Relaxed crystal structures

Pd3Bi2Se2 (C2/m), no spin, relaxed in r2SCAN+rVV10:
{"group": "C2/m", "cell": {"a": 11.808, "b": 8.438, "c": 8.572, "beta": 134.51}, "sites": [["Pd", "4e", 0.25, 0.25, 0], ["Pd", "4g", 0, 0.2153, 0], ["Pd", "4i", 0.2196, 0, 0.6908], ["Bi", "4i", 0.0125, 0, 0.7617], ["Bi", "4i", 0.4842, 0, 0.1905], ["Se", "8j", 0.2105, 0.2916, 0.6792]]}

Cs3Te2Se2 (P-1), relaxed in r2SCAN+rVV10:
{"group": "P-1", "cell": {"a": 5.353, "b": 6.165, "c": 9.348, "alpha": 95.8, "beta": 88.97, "gamma": 75.53}, "sites": [["Cs", "1a", 0, 0, 0], ["Cs", "2i", 0.18, 0.4476, 0.2997], ["Te", "2i", 0.2492, 0.9781, 0.5592], ["Se", "2i", 0.3908, 0.3904, 0.9256]]}

Bi3Sb2Te2 (C2/m), relaxed in r2SCAN+rVV10:
{"group": "C2/m", "cell": {"a": 14.818, "b": 4.401, "c": 7.336, "beta": 99.27}, "sites": [["Bi", "2a", 0, 0, 0], ["Bi", "4i", 0.2836, 0, 0.7312], ["Sb", "4i", 0.1065, 0, 0.4081], ["Te", "4i", 0.377, 0, 0.1368]]}

Pb2BiTe2Se2 (C2/m), relaxed in r2SCAN+rVV10:
{"group": "C2/m", "cell": {"a": 14.05, "b": 4.263, "c": 7.461, "beta": 95.02}, "sites": [["Bi", "2a", 0, 0, 0], ["Pb", "4i", 0.2715, 0, 0.7478], ["Te", "4i", 0.098, 0, 0.3989], ["Se", "4i", 0.3718, 0, 0.1065]]}
